Relaxed structures: Fm-3m LiF(100) on P41212 MgAs4(101)

12 cells of LiF(100) on 1 of MgAs4(101), with [011] along [010]; the film is strained by −0.5% and −3.7% in the plane and +1.7% along its normal. The learned potential PET-MAD placed the film on the substrate, for up to three pairs of terminations. DFT then relaxed up to 6 Å on each side of the interface, with the rest of the substrate held and the rest of the film rigid, and the same atoms of each slab alone.

The interface (As80F108Li108Mg20), relaxed in r2SCAN+rVV10:
316
Lattice="5.4005 0 0 0 16.7407 0 0 0 57.6" pbc="T T F"
As 5.225 2.978 7.164
Mg 0.984 0.729 7.449
As 3.163 6.896 7.896
As 4.896 15.334 7.95
Mg 1.516 4.723 8.18
As 0.354 9.462 8.364
As 3.266 0.215 8.717
As 5.265 11.658 8.847
As 1.867 12.971 9.289
As 4.599 2.192 9.393
As 4.891 6.103 9.406
As 2.426 8.657 9.406
As 2.619 3.394 10.122
As 0.437 14.798 10.136
As 0.49 7.893 10.715
As 2.222 16.315 10.82
Mg 4.312 10.128 11.041
As 3.618 5.212 11.312
As 2.816 12.314 11.42
Mg 1.041 1.891 11.613
Mg 3.815 14.707 12.284
As 0.124 4.321 12.472
As 0.946 11.466 12.702
Mg 1.634 6.549 12.87
As 4.862 0.358 13.123
As 3.238 8.728 13.123
As 3.061 1.871 13.738
As 5.277 13.215 14.009
As 5.04 7.905 14.534
As 2.34 10.503 14.503
As 1.754 14.674 14.461
As 4.455 3.734 14.575
As 2.577 5.192 15.028
As 0.361 16.536 15.299
As 2.162 1.309 15.914
As 0.538 9.679 15.913
Mg 4.334 11.858 16.166
As 3.646 6.942 16.335
As 2.824 14.087 16.565
Mg 1.066 3.671 16.704
Mg 3.766 16.479 17.445
As 0.124 6.063 17.584
As 0.946 13.208 17.814
Mg 1.634 8.292 17.982
As 4.862 2.1 18.235
As 3.238 10.47 18.235
As 3.061 3.614 18.849
As 5.277 14.957 19.121
As 5.04 9.647 19.646
As 2.34 12.245 19.615
As 1.754 16.416 19.573
As 4.455 5.476 19.687
As 2.577 6.935 20.14
As 0.361 1.537 20.411
As 2.162 3.051 21.025
As 0.538 11.422 21.025
Mg 4.334 13.6 21.278
As 3.646 8.684 21.447
As 2.824 15.829 21.677
Mg 1.066 5.413 21.816
Mg 3.766 1.48 22.556
As 0.124 7.805 22.696
As 0.946 14.95 22.926
Mg 1.634 10.034 23.094
As 4.862 3.843 23.347
As 3.238 12.213 23.347
As 3.061 5.356 23.961
As 5.277 16.699 24.233
As 1.754 1.417 24.685
As 2.34 13.987 24.726
As 4.455 7.218 24.799
As 5.04 11.389 24.758
As 2.577 8.677 25.251
As 0.361 3.28 25.523
As 2.162 4.793 26.137
As 0.538 13.164 26.137
Mg 4.334 15.342 26.39
As 3.646 10.426 26.558
As 2.822 0.801 26.773
Mg 1.077 7.171 26.946
Mg 3.752 3.211 27.647
As 0.106 9.565 27.828
As 0.909 16.705 27.995
Mg 1.649 11.688 28.184
As 4.838 5.609 28.405
As 3.195 13.943 28.666
As 3.089 7.191 29.039
As 5.217 1.672 29.32
As 1.777 3.059 29.7
As 5.247 13.22 29.866
As 2.269 15.848 29.883
As 4.511 8.974 29.965
As 0.53 5.039 30.487
As 2.522 10.302 30.482
As 3.193 12.502 30.942
As 2.102 6.722 31.186
As 0.54 14.979 31.331
Mg 4.199 0.357 31.493
As 2.7 2.501 31.812
Mg 3.758 4.825 31.949
F 4.087 16.616 33.524
F 4.101 5.22 33.855
Li 0.09 15.007 34.149
Li 2.665 1.151 34.224
Li 2.687 6.747 34.243
F 4.08 8.059 34.246
Li 0.031 9.494 34.243
Li 2.727 9.5 34.18
F 4.09 13.715 34.237
Li 2.691 15.015 34.166
F 1.383 5.277 34.33
Li 0.065 6.733 34.272
F 1.373 8.098 34.299
F 1.379 10.88 34.263
F 4.086 10.887 34.25
Li 0.041 12.265 34.28
Li 2.733 12.261 34.268
F 1.397 13.642 34.325
F 1.377 16.457 34.306
Li 0.041 1.135 34.371
F 4.082 2.496 34.447
Li 0.064 3.843 34.4
Li 2.645 3.794 34.383
F 1.328 2.479 34.546
Li 1.379 5.309 36.316
F 0.009 6.671 36.285
F 2.746 6.671 36.287
Li 1.382 8.105 36.276
Li 4.076 8.101 36.261
F 0.026 9.479 36.303
F 2.734 9.479 36.305
Li 1.385 10.873 36.264
Li 4.079 10.872 36.27
F 0.027 12.274 36.303
F 2.741 12.274 36.305
Li 1.384 13.664 36.275
Li 4.084 13.669 36.257
F 0.009 15.084 36.283
F 2.755 15.082 36.28
Li 1.384 16.431 36.287
F 2.745 1.062 36.358
F 5.399 1.054 36.365
Li 1.373 2.476 36.405
Li 4.068 2.486 36.36
F 0.004 3.932 36.371
F 2.739 3.923 36.364
Li 4.073 5.306 36.466
Li 4.072 16.431 36.504
F 1.379 8.082 38.331
F 4.08 8.081 38.338
Li 0.028 9.488 38.325
Li 2.732 9.488 38.324
F 1.381 10.874 38.336
F 4.082 10.873 38.34
Li 0.028 12.261 38.322
Li 2.733 12.261 38.321
F 1.381 13.665 38.33
F 4.082 13.668 38.338
Li 0.032 1.093 38.376
Li 2.722 1.094 38.374
F 1.376 2.498 38.36
F 4.077 2.498 38.364
Li 0.029 3.905 38.37
Li 2.724 3.903 38.37
F 1.378 5.303 38.354
F 4.077 5.304 38.376
Li 0.034 6.712 38.356
Li 2.723 6.713 38.356
Li 0.038 15.034 38.356
Li 2.722 15.033 38.361
F 1.38 16.441 38.358
F 4.078 16.439 38.389
F 0.03 1.107 40.371
F 2.73 1.107 40.371
Li 1.38 2.502 40.371
Li 4.081 2.502 40.371
F 0.03 3.897 40.371
F 2.73 3.897 40.371
Li 1.38 5.292 40.371
Li 4.081 5.292 40.371
F 0.03 6.687 40.371
F 2.73 6.687 40.371
Li 1.38 8.082 40.371
Li 4.081 8.082 40.371
F 0.03 9.477 40.371
F 2.73 9.477 40.371
Li 1.38 10.873 40.371
Li 4.081 10.873 40.371
F 0.03 12.267 40.371
F 2.73 12.267 40.371
Li 1.38 13.663 40.371
Li 4.081 13.663 40.371
F 0.03 15.058 40.371
F 2.73 15.058 40.371
Li 1.38 16.453 40.371
Li 4.081 16.453 40.371
Li 0.03 1.107 42.387
Li 2.73 1.107 42.387
F 1.38 2.502 42.387
F 4.081 2.502 42.387
Li 0.03 3.897 42.387
Li 2.73 3.897 42.387
F 1.38 5.292 42.387
F 4.081 5.292 42.387
Li 0.03 6.687 42.387
Li 2.73 6.687 42.387
F 1.38 8.082 42.387
F 4.081 8.082 42.387
Li 0.03 9.477 42.387
Li 2.73 9.477 42.387
F 1.38 10.873 42.387
F 4.081 10.873 42.387
Li 0.03 12.267 42.387
Li 2.73 12.267 42.387
F 1.38 13.663 42.387
F 4.081 13.663 42.387
Li 0.03 15.058 42.387
Li 2.73 15.058 42.387
F 1.38 16.453 42.387
F 4.081 16.453 42.387
F 0.03 1.107 44.403
F 2.73 1.107 44.403
Li 1.38 2.502 44.403
Li 4.081 2.502 44.403
F 0.03 3.897 44.403
F 2.73 3.897 44.403
Li 1.38 5.292 44.403
Li 4.081 5.292 44.403
F 0.03 6.687 44.403
F 2.73 6.687 44.403
Li 1.38 8.082 44.403
Li 4.081 8.082 44.403
F 0.03 9.477 44.403
F 2.73 9.477 44.403
Li 1.38 10.873 44.403
Li 4.081 10.873 44.403
F 0.03 12.267 44.403
F 2.73 12.267 44.403
Li 1.38 13.663 44.403
Li 4.081 13.663 44.403
F 0.03 15.058 44.403
F 2.73 15.058 44.403
Li 1.38 16.453 44.403
Li 4.081 16.453 44.403
Li 0.03 1.107 46.42
Li 2.73 1.107 46.42
F 1.38 2.502 46.42
F 4.081 2.502 46.42
Li 0.03 3.897 46.42
Li 2.73 3.897 46.42
F 1.38 5.292 46.42
F 4.081 5.292 46.42
Li 0.03 6.687 46.42
Li 2.73 6.687 46.42
F 1.38 8.082 46.42
F 4.081 8.082 46.42
Li 0.03 9.477 46.42
Li 2.73 9.477 46.42
F 1.38 10.873 46.42
F 4.081 10.873 46.42
Li 0.03 12.267 46.42
Li 2.73 12.267 46.42
F 1.38 13.663 46.42
F 4.081 13.663 46.42
Li 0.03 15.058 46.42
Li 2.73 15.058 46.42
F 1.38 16.453 46.42
F 4.081 16.453 46.42
F 0.033 1.107 48.439
F 2.734 1.107 48.439
Li 1.384 2.503 48.446
Li 4.084 2.503 48.446
F 0.033 3.897 48.439
F 2.734 3.897 48.439
Li 1.384 5.293 48.446
Li 4.084 5.293 48.446
F 0.033 6.687 48.439
F 2.734 6.687 48.439
Li 1.384 8.083 48.446
Li 4.084 8.083 48.446
F 0.033 9.477 48.439
F 2.734 9.477 48.439
Li 1.384 10.873 48.446
Li 4.084 10.873 48.446
F 0.033 12.267 48.439
F 2.734 12.267 48.439
Li 1.384 13.663 48.446
Li 4.084 13.663 48.446
F 0.033 15.057 48.439
F 2.734 15.057 48.439
Li 1.384 16.453 48.446
Li 4.084 16.453 48.446
Li 0.033 1.105 50.407
Li 2.733 1.105 50.407
Li 0.033 3.895 50.407
Li 2.733 3.895 50.407
Li 0.033 6.685 50.407
Li 2.733 6.685 50.407
Li 0.033 9.475 50.407
Li 2.733 9.475 50.407
Li 0.033 12.265 50.407
Li 2.733 12.265 50.407
Li 0.033 15.055 50.407
Li 2.733 15.055 50.407
F 1.385 2.502 50.489
F 4.085 2.502 50.489
F 1.385 5.292 50.489
F 4.085 5.292 50.489
F 1.385 8.082 50.489
F 4.085 8.082 50.489
F 1.385 10.872 50.489
F 4.085 10.872 50.489
F 1.385 13.662 50.489
F 4.085 13.662 50.489
F 1.385 16.452 50.489
F 4.085 16.452 50.489
